Relaxed structures from a DFT study of Ni(CH3CH(CH3)NC(CH2)NCH(CH3)CH3)(iPr-amd) adsorbed on Si-terminated NiSi2(111)

They can include metastable forms and reference structures, such as a clean host or a free molecule. Learned potentials proposed many of the starting structures, and made any amorphous part.

A slab (C16H33N4Ni49Si96), relaxed in rev-vdW-DF2 with the first 72 atoms held:
198
Lattice="13.3188 0 0 -6.6594 11.5344 0 0 0 30" pbc="T T F"
Si 2.22 0 6
Si 8.879 0 6
Si -1.11 1.922 6
Si 5.549 1.922 6
Si 2.22 3.845 6
Si 8.879 3.845 6
Si -1.11 5.767 6
Si 5.55 5.767 6
Si -4.44 7.69 6
Si 2.22 7.69 6
Si -1.11 9.612 6
Si 5.55 9.612 6
Ni 4.44 0 6.785
Ni 11.099 0 6.785
Ni 1.11 1.922 6.785
Ni 7.769 1.922 6.785
Ni -2.22 3.845 6.785
Ni 4.44 3.845 6.785
Ni 1.11 5.767 6.785
Ni 7.769 5.767 6.785
Ni -2.22 7.69 6.785
Ni 4.44 7.69 6.785
Ni -5.549 9.612 6.785
Ni 1.11 9.612 6.785
Si 0 0 7.57
Si 6.659 0 7.57
Si 3.33 1.922 7.57
Si 9.989 1.922 7.57
Si 0 3.845 7.57
Si 6.659 3.845 7.57
Si -3.33 5.767 7.57
Si 3.33 5.767 7.57
Si 0 7.69 7.57
Si 6.659 7.69 7.57
Si -3.33 9.612 7.57
Si 3.33 9.612 7.57
Si 4.44 0 9.139
Si 11.099 0 9.139
Si 1.11 1.922 9.139
Si 7.769 1.922 9.139
Si -2.22 3.845 9.139
Si 4.44 3.845 9.139
Si 1.11 5.767 9.139
Si 7.769 5.767 9.139
Si -2.22 7.69 9.139
Si 4.44 7.69 9.139
Si -5.549 9.612 9.139
Si 1.11 9.612 9.139
Ni 0 0 9.924
Ni 6.659 0 9.924
Ni 3.33 1.922 9.924
Ni 9.989 1.922 9.924
Ni 0 3.845 9.924
Ni 6.659 3.845 9.924
Ni -3.33 5.767 9.924
Ni 3.33 5.767 9.924
Ni 0 7.69 9.924
Ni 6.659 7.69 9.924
Ni -3.33 9.612 9.924
Ni 3.33 9.612 9.924
Si 2.22 0 10.709
Si 8.879 0 10.709
Si -1.11 1.922 10.709
Si 5.549 1.922 10.709
Si 2.22 3.845 10.709
Si 8.879 3.845 10.709
Si -1.11 5.767 10.709
Si 5.55 5.767 10.709
Si -4.44 7.69 10.709
Si 2.22 7.69 10.709
Si -1.11 9.612 10.709
Si 5.55 9.612 10.709
Si 0.006 0.013 12.274
Si 6.672 0.014 12.281
Si 3.329 1.936 12.287
Si 10.008 1.938 12.283
Si -0.004 3.857 12.275
Si 6.677 3.867 12.278
Si -3.331 5.772 12.283
Si 3.338 5.783 12.284
Si 0.013 7.692 12.277
Si 6.665 7.709 12.276
Si -3.333 9.61 12.286
Si 3.352 9.619 12.282
Ni 8.9 0.009 13.042
Ni 5.565 1.947 13.049
Ni -1.099 9.613 13.035
Ni 2.213 0.005 13.053
Ni -1.09 1.931 13.083
Ni 8.884 3.848 13.076
Ni 2.203 3.862 13.053
Ni -1.109 5.776 13.054
Ni 5.568 5.79 13.055
Ni 2.234 7.699 13.067
Ni 8.867 7.682 13.078
Ni 5.571 9.632 13.085
Si 4.441 0.011 13.801
Si 4.434 3.865 13.78
Si -2.223 7.69 13.832
Si 1.119 9.617 13.827
Si 11.107 0.011 13.865
Si 1.13 1.928 13.883
Si 7.778 1.916 13.852
Si -2.214 3.855 13.861
Si 1.097 5.785 13.872
Si 7.767 5.756 13.905
Si 4.452 7.702 13.863
Si -5.532 9.613 13.893
Si 5.559 1.969 15.441
Si -1.113 9.619 15.403
Si 2.251 11.529 15.421
Si -1.068 1.943 15.469
Si 8.879 3.828 15.479
Si 2.196 3.895 15.455
Si -1.127 5.779 15.456
Si 5.555 5.811 15.454
Si 2.239 7.698 15.473
Si 8.856 7.65 15.474
Si 5.592 9.634 15.475
Si -4.445 11.523 15.452
Ni 4.417 3.916 16.021
Ni 4.438 0.063 16.062
Ni -2.25 7.699 16.121
Ni 1.114 9.621 16.11
Ni 11.133 0.021 16.175
Ni 1.16 1.94 16.202
Ni 7.762 1.875 16.154
Ni -2.212 3.852 16.169
Ni 7.745 5.703 16.235
Ni 1.074 5.824 16.175
Ni 4.468 7.733 16.171
Ni -5.497 9.597 16.219
Si 0.042 0.006 16.928
Si 9.991 1.931 16.863
Si 3.416 1.952 16.932
Si 0.014 3.878 16.924
Si -3.323 5.789 16.932
Si 3.33 5.781 16.91
Si 6.679 7.677 16.934
Si 3.316 9.635 16.892
Si -0.076 11.472 16.917
Si 6.578 3.745 16.987
Si -0.094 7.766 16.994
Si -3.18 9.685 16.951
Ni -1.766 10.849 18.437
N 3.876 2.271 18.614
H 1.942 7.736 18.607
N -0.098 7.993 18.753
H 8.434 0.332 18.893
C 6.078 3.377 18.914
H 2.348 3.685 18.887
C 5.232 2.163 19.035
H 1.447 1.322 19.19
H 5.543 4.303 19.162
N 5.659 0.962 19.382
C 1.208 7.753 19.436
H -4.561 8.696 19.427
H 8.469 1.993 19.509
C 2.881 2.938 19.509
H 7.024 3.33 19.463
H 1.029 5.577 19.534
H -4.383 10.463 19.51
C -1.231 8.134 19.576
N -1.853 9.279 19.688
C 8.24 0.953 19.778
H -1.23 6.003 19.809
H 1.586 9.855 19.766
C 1.862 1.913 20.018
C -4.312 9.534 20.096
C 1.35 6.418 20.168
H -2.791 6.76 20.172
C 6.817 0.764 20.307
C -1.702 6.872 20.279
C 1.578 8.922 20.341
H 4.057 4.566 20.419
H 2.412 6.273 20.411
H 1.024 2.428 20.516
H 8.949 0.644 20.563
H 0.068 11.233 20.566
H 2.332 1.23 20.742
C 3.487 3.673 20.704
C -2.929 9.37 20.718
H 2.583 8.767 20.765
H -5.073 9.576 20.892
H 0.788 6.396 21.113
H -2.559 11.471 21.117
H 0.866 9.021 21.177
H 4.14 3.011 21.291
H -2.938 8.451 21.319
H 2.667 3.999 21.359
H -1.464 6.858 21.356
H 6.76 2.634 21.471
C 6.62 1.552 21.61
C -2.595 10.52 21.666
H 5.619 1.385 22.029
H -1.619 10.362 22.15
H 7.361 1.213 22.349
H -3.363 10.589 22.451

A slab (C16H33N4Ni49Si96), relaxed in rev-vdW-DF2 with the first 72 atoms held:
198
Lattice="13.3188 0 0 -6.6594 11.5344 0 0 0 30" pbc="T T F"
Si 2.22 0 6
Si 8.879 0 6
Si -1.11 1.922 6
Si 5.549 1.922 6
Si 2.22 3.845 6
Si 8.879 3.845 6
Si -1.11 5.767 6
Si 5.55 5.767 6
Si -4.44 7.69 6
Si 2.22 7.69 6
Si -1.11 9.612 6
Si 5.55 9.612 6
Ni 4.44 0 6.785
Ni 11.099 0 6.785
Ni 1.11 1.922 6.785
Ni 7.769 1.922 6.785
Ni -2.22 3.845 6.785
Ni 4.44 3.845 6.785
Ni 1.11 5.767 6.785
Ni 7.769 5.767 6.785
Ni -2.22 7.69 6.785
Ni 4.44 7.69 6.785
Ni -5.549 9.612 6.785
Ni 1.11 9.612 6.785
Si 0 0 7.57
Si 6.659 0 7.57
Si 3.33 1.922 7.57
Si 9.989 1.922 7.57
Si 0 3.845 7.57
Si 6.659 3.845 7.57
Si -3.33 5.767 7.57
Si 3.33 5.767 7.57
Si 0 7.69 7.57
Si 6.659 7.69 7.57
Si -3.33 9.612 7.57
Si 3.33 9.612 7.57
Si 4.44 0 9.139
Si 11.099 0 9.139
Si 1.11 1.922 9.139
Si 7.769 1.922 9.139
Si -2.22 3.845 9.139
Si 4.44 3.845 9.139
Si 1.11 5.767 9.139
Si 7.769 5.767 9.139
Si -2.22 7.69 9.139
Si 4.44 7.69 9.139
Si -5.549 9.612 9.139
Si 1.11 9.612 9.139
Ni 0 0 9.924
Ni 6.659 0 9.924
Ni 3.33 1.922 9.924
Ni 9.989 1.922 9.924
Ni 0 3.845 9.924
Ni 6.659 3.845 9.924
Ni -3.33 5.767 9.924
Ni 3.33 5.767 9.924
Ni 0 7.69 9.924
Ni 6.659 7.69 9.924
Ni -3.33 9.612 9.924
Ni 3.33 9.612 9.924
Si 2.22 0 10.709
Si 8.879 0 10.709
Si -1.11 1.922 10.709
Si 5.549 1.922 10.709
Si 2.22 3.845 10.709
Si 8.879 3.845 10.709
Si -1.11 5.767 10.709
Si 5.55 5.767 10.709
Si -4.44 7.69 10.709
Si 2.22 7.69 10.709
Si -1.11 9.612 10.709
Si 5.55 9.612 10.709
Si 0.012 0.024 12.278
Si 6.669 0.01 12.274
Si 3.329 1.919 12.289
Si 10.002 1.932 12.271
Si 6.664 3.844 12.286
Si 0.009 3.855 12.28
Si -3.312 5.778 12.289
Si 3.327 5.775 12.277
Si 0.007 7.702 12.278
Si 6.666 7.707 12.284
Si -3.319 9.633 12.28
Si 3.327 9.636 12.284
Ni 8.895 3.839 13.041
Ni 5.543 5.774 13.049
Ni -4.427 7.712 13.034
Ni -1.1 9.63 13.049
Ni 5.556 9.644 13.035
Ni 8.88 0.029 13.084
Ni -1.103 1.939 13.075
Ni 5.551 1.909 13.062
Ni 2.221 3.848 13.061
Ni -1.087 5.776 13.079
Ni 2.222 7.701 13.057
Ni -4.441 11.53 13.09
Si 4.446 3.839 13.826
Si 7.777 5.771 13.793
Si -2.213 7.707 13.834
Si 4.449 7.709 13.805
Si 1.107 9.623 13.85
Si 11.103 0.013 13.859
Si 1.117 1.922 13.87
Si 7.757 1.948 13.896
Si -2.216 3.853 13.865
Si 1.135 5.77 13.893
Si 7.763 9.602 13.884
Si -2.224 11.524 13.888
Si 8.905 3.842 15.43
Si 5.545 5.769 15.438
Si -4.419 7.699 15.44
Si -1.094 9.613 15.447
Si 5.541 9.658 15.416
Si 8.866 0.057 15.467
Si -1.105 1.946 15.461
Si 5.533 1.895 15.462
Si 2.226 3.835 15.453
Si -1.044 5.785 15.47
Si 2.224 7.707 15.45
Si -4.458 11.499 15.506
Ni 7.76 5.754 16.045
Ni 4.449 3.83 16.105
Ni -2.18 7.698 16.119
Ni 4.462 7.728 16.073
Ni 11.087 0.045 16.17
Ni 1.105 1.914 16.18
Ni 7.738 1.985 16.229
Ni -2.193 3.876 16.178
Ni 1.185 5.775 16.224
Ni 1.12 9.64 16.153
Ni 7.73 9.565 16.198
Ni -2.254 11.478 16.197
Si 3.336 9.62 16.834
Si 6.639 0 16.884
Si 3.346 1.94 16.889
Si 9.98 1.971 16.932
Si 0.03 3.858 16.914
Si -3.347 5.804 16.851
Si 0.005 7.705 16.933
Si 6.65 11.507 16.916
Si 3.469 5.792 16.953
Si 6.66 7.586 16.999
Si 6.645 4 17.062
Si -3.372 9.478 17.088
Ni 8.433 6.544 18.256
H -4.168 11.387 18.545
N 6.227 4.52 18.831
N 6.437 6.916 18.778
H 6.959 1.88 18.876
C 5.618 5.765 18.905
C 4.174 5.867 18.924
H 4.699 9.086 18.937
N -3.54 9.468 18.906
H -1.572 5.395 19.018
H 4.755 3.03 19.294
H 9.511 4.363 19.348
H 3.656 4.997 19.343
H 3.751 6.807 19.289
C -3.827 10.838 19.443
H -1.734 11.464 19.369
H 7.164 8.662 19.536
N -3.637 7.201 19.583
C 5.685 3.447 19.731
C 6.725 2.336 19.845
C 6.356 7.984 19.85
C -3.208 8.433 19.772
H 3.778 1.174 19.895
C 5.078 8.814 19.933
H -5.939 10.598 19.906
C 4.026 0.104 19.976
C -1.608 5.803 20.04
H -0.96 6.689 20.067
H 7.661 2.733 20.265
C 9.426 4.835 20.341
C -3.057 6.11 20.43
C -5.006 10.869 20.416
H 6.353 1.544 20.51
H 8.363 5.019 20.538
H 4.277 8.305 20.49
H 5.297 9.752 20.468
H -1.414 9.313 20.557
H -1.191 5.04 20.715
H 1.533 0.358 20.802
C -2.312 8.804 20.935
H -2.406 11.432 21.03
C 5.398 3.961 21.146
H 9.797 4.11 21.084
H 4.649 4.76 21.19
H 7.654 6.875 21.214
C 6.703 7.421 21.225
H -4.862 10.197 21.277
H -3.098 6.44 21.483
H -1.996 7.95 21.534
H 6.325 4.329 21.612
H 5.91 6.752 21.589
H -2.828 9.504 21.606
H 5.027 3.12 21.751
H 6.79 8.253 21.941

A slab (C16H33N4Ni49Si96), relaxed in rev-vdW-DF2 with the first 72 atoms held:
198
Lattice="13.3188 0 0 -6.6594 11.5344 0 0 0 30" pbc="T T F"
Si 2.22 0 6
Si 8.879 0 6
Si -1.11 1.922 6
Si 5.549 1.922 6
Si 2.22 3.845 6
Si 8.879 3.845 6
Si -1.11 5.767 6
Si 5.55 5.767 6
Si -4.44 7.69 6
Si 2.22 7.69 6
Si -1.11 9.612 6
Si 5.55 9.612 6
Ni 4.44 0 6.785
Ni 11.099 0 6.785
Ni 1.11 1.922 6.785
Ni 7.769 1.922 6.785
Ni -2.22 3.845 6.785
Ni 4.44 3.845 6.785
Ni 1.11 5.767 6.785
Ni 7.769 5.767 6.785
Ni -2.22 7.69 6.785
Ni 4.44 7.69 6.785
Ni -5.549 9.612 6.785
Ni 1.11 9.612 6.785
Si 0 0 7.57
Si 6.659 0 7.57
Si 3.33 1.922 7.57
Si 9.989 1.922 7.57
Si 0 3.845 7.57
Si 6.659 3.845 7.57
Si -3.33 5.767 7.57
Si 3.33 5.767 7.57
Si 0 7.69 7.57
Si 6.659 7.69 7.57
Si -3.33 9.612 7.57
Si 3.33 9.612 7.57
Si 4.44 0 9.139
Si 11.099 0 9.139
Si 1.11 1.922 9.139
Si 7.769 1.922 9.139
Si -2.22 3.845 9.139
Si 4.44 3.845 9.139
Si 1.11 5.767 9.139
Si 7.769 5.767 9.139
Si -2.22 7.69 9.139
Si 4.44 7.69 9.139
Si -5.549 9.612 9.139
Si 1.11 9.612 9.139
Ni 0 0 9.924
Ni 6.659 0 9.924
Ni 3.33 1.922 9.924
Ni 9.989 1.922 9.924
Ni 0 3.845 9.924
Ni 6.659 3.845 9.924
Ni -3.33 5.767 9.924
Ni 3.33 5.767 9.924
Ni 0 7.69 9.924
Ni 6.659 7.69 9.924
Ni -3.33 9.612 9.924
Ni 3.33 9.612 9.924
Si 2.22 0 10.709
Si 8.879 0 10.709
Si -1.11 1.922 10.709
Si 5.549 1.922 10.709
Si 2.22 3.845 10.709
Si 8.879 3.845 10.709
Si -1.11 5.767 10.709
Si 5.55 5.767 10.709
Si -4.44 7.69 10.709
Si 2.22 7.69 10.709
Si -1.11 9.612 10.709
Si 5.55 9.612 10.709
Si 0.01 0.026 12.277
Si 6.654 0.023 12.282
Si 3.341 1.94 12.278
Si 9.994 1.943 12.283
Si 0.005 3.847 12.283
Si 6.667 3.857 12.274
Si -3.315 5.769 12.275
Si 3.328 5.764 12.287
Si -0.004 7.702 12.277
Si 6.673 7.696 12.286
Si -3.319 9.628 12.283
Si 3.334 9.628 12.281
Ni 8.875 0.019 13.046
Ni 2.214 7.699 13.038
Ni 5.562 9.637 13.044
Ni 2.229 0.028 13.053
Ni -1.109 1.928 13.076
Ni 5.554 1.952 13.086
Ni 2.216 3.834 13.085
Ni 8.878 3.862 13.078
Ni -1.102 5.772 13.053
Ni 5.557 5.764 13.051
Ni -4.413 7.684 13.05
Ni -1.108 9.629 13.065
Si 1.11 5.769 13.847
Si 4.448 7.697 13.801
Si -5.531 9.616 13.775
Si 1.108 9.62 13.837
Si 4.443 0.015 13.86
Si 11.091 0.002 13.853
Si 1.101 1.915 13.908
Si 7.773 1.933 13.863
Si -2.212 3.856 13.857
Si 4.429 3.864 13.896
Si 7.766 5.786 13.873
Si -2.193 7.689 13.876
Si 8.861 0.02 15.426
Si 2.228 7.694 15.409
Si 5.588 9.64 15.438
Si 2.25 0.023 15.45
Si 12.197 1.914 15.479
Si 5.545 1.972 15.474
Si 2.191 3.811 15.483
Si 8.876 3.884 15.462
Si -1.083 5.763 15.456
Si 5.548 5.761 15.45
Si -4.378 7.69 15.45
Si -1.104 9.632 15.472
Ni -5.478 9.617 16.016
Ni 1.129 5.76 16.144
Ni 4.499 7.722 16.062
Ni 1.119 9.617 16.127
Ni 4.463 0.043 16.167
Ni 1.067 1.867 16.239
Ni 7.768 1.958 16.173
Ni -2.216 3.856 16.163
Ni 4.399 3.887 16.223
Ni 7.767 5.812 16.187
Ni -2.14 7.691 16.184
Ni 4.407 11.504 16.155
Si 3.31 1.927 16.928
Si 9.994 1.929 16.858
Si 0.011 3.863 16.942
Si 6.641 3.883 16.926
Si -3.296 5.796 16.896
Si 3.323 5.938 16.944
Si 3.317 9.518 16.916
Si -3.326 9.62 16.891
Si 0.024 11.533 16.894
Si 6.651 7.768 16.951
Si 6.617 11.4 16.986
Si 0.128 7.665 17.06
Ni 3.574 7.761 18.428
H -1.029 9.39 18.564
N 6.63 8.256 18.666
H 7.702 5.833 18.91
N 0.245 7.806 18.856
C 6.585 10.745 18.896
H -4.601 8.252 19.038
C 5.906 9.428 19.031
H 10.477 0.486 19.119
H 3.198 4.161 19.087
H -5.655 10.697 19.107
H 2.423 10.937 19.123
H -2.44 7.406 19.368
C -0.737 8.777 19.438
N 4.657 9.261 19.421
H 12.785 0.02 19.479
H 4.879 5.919 19.545
N 2.268 6.827 19.609
C 7.791 7.929 19.559
C 0.966 6.973 19.709
H 1.576 4.181 19.797
C 7.858 6.422 19.822
C 3.222 11.352 19.756
C 2.637 4.37 20.01
C -2.041 8.208 20.005
H -2.781 9.022 20.023
H 0.782 10.228 19.988
H 8.85 6.159 20.222
H -0.8 5.927 20.334
C -0.085 9.73 20.433
C 4.089 10.261 20.368
C 2.917 5.802 20.486
C 4.424 6.02 20.546
H 9.416 0.421 20.551
H 7.098 6.13 20.561
H -0.813 10.503 20.726
H 2.977 3.651 20.772
C 0.15 6.26 20.77
H 4.687 7.009 20.939
C 7.73 8.622 20.926
H -5.462 9.71 20.891
H 4.947 10.761 20.853
H -1.935 7.839 21.034
H 2.551 8.877 21.04
H 4.876 5.25 21.191
H 0.653 5.39 21.195
H 0.238 9.21 21.349
H 6.776 8.396 21.428
H 2.526 5.938 21.509
C 3.354 9.489 21.466
H -0.082 6.945 21.601
H 8.539 8.214 21.55
H 4.045 8.825 22.006
H 2.919 10.193 22.191

A slab (C16H33N4Ni49Si96), relaxed in rev-vdW-DF2 with the first 72 atoms held:
198
Lattice="13.3188 0 0 -6.6594 11.5344 0 0 0 30" pbc="T T F"
Si 2.22 0 6
Si 8.879 0 6
Si -1.11 1.922 6
Si 5.549 1.922 6
Si 2.22 3.845 6
Si 8.879 3.845 6
Si -1.11 5.767 6
Si 5.55 5.767 6
Si -4.44 7.69 6
Si 2.22 7.69 6
Si -1.11 9.612 6
Si 5.55 9.612 6
Ni 4.44 0 6.785
Ni 11.099 0 6.785
Ni 1.11 1.922 6.785
Ni 7.769 1.922 6.785
Ni -2.22 3.845 6.785
Ni 4.44 3.845 6.785
Ni 1.11 5.767 6.785
Ni 7.769 5.767 6.785
Ni -2.22 7.69 6.785
Ni 4.44 7.69 6.785
Ni -5.549 9.612 6.785
Ni 1.11 9.612 6.785
Si 0 0 7.57
Si 6.659 0 7.57
Si 3.33 1.922 7.57
Si 9.989 1.922 7.57
Si 0 3.845 7.57
Si 6.659 3.845 7.57
Si -3.33 5.767 7.57
Si 3.33 5.767 7.57
Si 0 7.69 7.57
Si 6.659 7.69 7.57
Si -3.33 9.612 7.57
Si 3.33 9.612 7.57
Si 4.44 0 9.139
Si 11.099 0 9.139
Si 1.11 1.922 9.139
Si 7.769 1.922 9.139
Si -2.22 3.845 9.139
Si 4.44 3.845 9.139
Si 1.11 5.767 9.139
Si 7.769 5.767 9.139
Si -2.22 7.69 9.139
Si 4.44 7.69 9.139
Si -5.549 9.612 9.139
Si 1.11 9.612 9.139
Ni 0 0 9.924
Ni 6.659 0 9.924
Ni 3.33 1.922 9.924
Ni 9.989 1.922 9.924
Ni 0 3.845 9.924
Ni 6.659 3.845 9.924
Ni -3.33 5.767 9.924
Ni 3.33 5.767 9.924
Ni 0 7.69 9.924
Ni 6.659 7.69 9.924
Ni -3.33 9.612 9.924
Ni 3.33 9.612 9.924
Si 2.22 0 10.709
Si 8.879 0 10.709
Si -1.11 1.922 10.709
Si 5.549 1.922 10.709
Si 2.22 3.845 10.709
Si 8.879 3.845 10.709
Si -1.11 5.767 10.709
Si 5.55 5.767 10.709
Si -4.44 7.69 10.709
Si 2.22 7.69 10.709
Si -1.11 9.612 10.709
Si 5.55 9.612 10.709
Si 0.004 0.016 12.287
Si 6.66 0.005 12.276
Si 3.331 1.931 12.28
Si 9.989 1.926 12.285
Si 0.01 3.857 12.285
Si 6.662 3.859 12.278
Si -3.325 5.78 12.285
Si 3.349 5.778 12.278
Si 0.017 7.71 12.281
Si 6.658 7.702 12.273
Si -3.331 9.629 12.28
Si 3.344 9.615 12.285
Ni -1.091 5.79 13.025
Ni 8.866 7.706 13.036
Ni 2.221 0.01 13.073
Ni -1.115 1.941 13.075
Ni 5.548 1.931 13.05
Ni 2.236 3.859 13.055
Ni 8.878 3.853 13.062
Ni 5.566 5.778 13.084
Ni 2.239 7.688 13.064
Ni -1.114 9.625 13.056
Ni 5.57 9.618 13.081
Ni 2.217 11.526 13.062
Si 11.099 0.002 13.837
Si 7.765 1.923 13.82
Si -2.216 3.878 13.825
Si -2.233 7.697 13.828
Si 4.439 0.004 13.857
Si 1.114 1.935 13.854
Si 4.448 3.85 13.86
Si 1.112 5.769 13.857
Si 7.785 5.781 13.871
Si 4.448 7.696 13.875
Si -5.53 9.619 13.902
Si 1.099 9.593 13.859
Si 5.548 1.933 15.428
Si 8.861 3.843 15.445
Si 2.252 3.861 15.446
Si -1.093 5.8 15.412
Si 8.848 7.709 15.429
Si 2.189 11.476 15.445
Si 2.223 0.011 15.485
Si -1.118 1.951 15.465
Si 5.574 5.775 15.474
Si 2.247 7.675 15.457
Si -1.118 9.616 15.455
Si 5.592 9.627 15.469
Ni 4.446 0.015 16.145
Ni 11.091 -0.001 16.129
Ni 7.76 1.897 16.105
Ni 1.103 1.957 16.147
Ni -2.234 3.932 16.109
Ni -2.276 7.702 16.084
Ni 4.461 3.86 16.173
Ni 1.107 5.761 16.162
Ni 7.803 5.768 16.191
Ni 4.474 7.705 16.187
Ni -5.488 9.621 16.241
Ni 1.087 9.553 16.175
Si 9.98 1.927 16.811
Si -0.013 0.025 16.92
Si 3.325 1.935 16.877
Si 6.685 3.83 16.933
Si 3.319 5.777 16.919
Si 6.696 7.698 16.924
Si 3.322 9.624 16.898
Si 0.01 11.525 16.894
Si -0.046 3.854 16.953
Si -3.3 5.798 16.996
Si -0.084 7.651 16.955
Si -3.224 9.575 17.12
C -2.266 3.941 18.243
Ni -1.742 7.116 18.395
C 10.205 2.685 18.541
N -0.848 3.819 18.508
H -4.645 11.135 18.56
N -2.896 5.244 18.685
H 9.196 2.919 18.91
N -2.974 9.959 18.886
H 8.552 7.12 19.038
H 10.682 1.994 19.243
H 1.772 3.422 19.18
H 1.294 7.414 19.348
H 8.508 4.656 19.384
H 1.357 9.183 19.445
C -4.065 10.826 19.448
H 1.285 5.104 19.491
H 3.617 1.243 19.598
H -0.101 1.472 19.653
N -1.325 8.479 19.718
H 7.886 9.159 19.744
C -1.84 9.689 19.651
H 5.309 0.247 19.772
C 1.177 4.07 19.847
C 9.379 5.239 19.751
C -0.288 3.638 19.859
C 8.903 6.664 19.977
C 1.174 8.271 20.03
C 2.95 0.59 20.178
H -0.034 10.709 20.231
H 2.011 1.137 20.319
C -4.995 9.983 20.322
C -1.118 10.857 20.305
C -0.417 2.207 20.41
H -3.606 7.287 20.385
H -0.846 4.306 20.535
H 11.877 1.961 20.719
H -0.538 6.14 20.702
H 8.055 6.674 20.681
C -0.208 8.268 20.681
H -5.819 10.606 20.704
H 1.949 8.193 20.808
H 10.205 3.591 20.946
H 1.609 3.997 20.856
C 9.855 4.624 21.065
H 3.38 0.419 21.175
H -4.45 9.564 21.183
H 0.219 2.095 21.302
C -0.466 6.964 21.423
H -0.235 9.071 21.432
H -1.367 10.993 21.369
H -2.655 5.221 21.506
H 9.015 4.611 21.778
H -1.408 7.014 21.989
H 0.355 6.751 22.124
